Relaxed crystal structures

Al5TiO9 (P-1), relaxed in r2SCAN:
{"group": "P-1", "cell": {"a": 4.792, "b": 4.811, "c": 13.289, "alpha": 90.17, "beta": 90.41, "gamma": 120.04}, "sites": [["Ti", "2i", 0.3257, 0.6474, 0.0171], ["Al", "2i", -0.0109, -0.0074, 0.1591], ["Al", "2i", -0.0043, -0.0036, 0.3568], ["Al", "2i", 0.3269, 0.6621, 0.3189], ["Al", "2i", 0.3344, 0.6676, 0.5186], ["Al", "2i", 0.3431, 0.6744, 0.8085], ["O", "2i", 0.3406, 0.3083, 0.0941], ["O", "2i", 0.6732, 0.028, 0.0908], ["O", "2i", 0.9578, 0.6414, 0.0954], ["O", "2i", 0.3003, -0.0049, 0.2568], ["O", "2i", -0.0088, 0.3002, 0.2562], ["O", "2i", 0.6846, 0.6875, 0.2563], ["O", "2i", 0.0246, 0.6644, 0.4187], ["O", "2i", 0.3304, 0.3589, 0.4189], ["O", "2i", 0.6369, 0.9703, 0.4191]]}

Al5TiO9 (P-1), no spin, relaxed in r2SCAN:
{"group": "P-1", "cell": {"a": 4.788, "b": 4.801, "c": 13.289, "alpha": 91.05, "beta": 89.88, "gamma": 119.74}, "sites": [["Ti", "2i", 0.3554, 0.6512, 0.0164], ["Al", "2i", -0.0083, -0.0213, 0.1591], ["Al", "2i", -0.0032, -0.0087, 0.3568], ["Al", "2i", 0.3283, 0.6541, 0.3188], ["Al", "2i", 0.3336, 0.6684, 0.5186], ["Al", "2i", 0.341, 0.6865, 0.8085], ["O", "2i", 0.339, 0.297, 0.0965], ["O", "2i", 0.6724, 0.0143, 0.0922], ["O", "2i", 0.9562, 0.6234, 0.0921], ["O", "2i", 0.301, -0.0161, 0.2566], ["O", "2i", -0.0083, 0.2906, 0.2568], ["O", "2i", 0.6874, 0.6781, 0.2559], ["O", "2i", 0.0253, 0.6616, 0.419], ["O", "2i", 0.3317, 0.3559, 0.4186], ["O", "2i", 0.6372, 0.9666, 0.419]]}

Al5MoO9 (P-3), relaxed in r2SCAN:
{"group": "P-3", "cell": {"a": 4.765, "c": 13.598}, "sites": [["Mo", "2d", "1/3", "2/3", 0.0087], ["Al", "2c", 0, 0, 0.1664], ["Al", "2c", 0, 0, 0.3593], ["Al", "2d", "1/3", "2/3", 0.3225], ["Al", "2d", "1/3", "2/3", 0.5177], ["Al", "2d", "1/3", "2/3", 0.8026], ["O", "6g", 0.3479, 0.3171, 0.1015], ["O", "6g", 0.3077, 0.0004, 0.2612], ["O", "6g", 0.0271, 0.6668, 0.4205]]}

Al5WO9 (P-3), relaxed in r2SCAN:
{"group": "P-3", "cell": {"a": 4.74, "c": 13.698}, "sites": [["W", "2d", "1/3", "2/3", 0.0072], ["Al", "2c", 0, 0, 0.1681], ["Al", "2c", 0, 0, 0.3597], ["Al", "2d", "1/3", "2/3", 0.3236], ["Al", "2d", "1/3", "2/3", 0.5174], ["Al", "2d", "1/3", "2/3", 0.8012], ["O", "6g", 0.3475, 0.3184, 0.1033], ["O", "6g", 0.308, 0.0005, 0.2623], ["O", "6g", 0.0268, 0.6667, 0.4208]]}
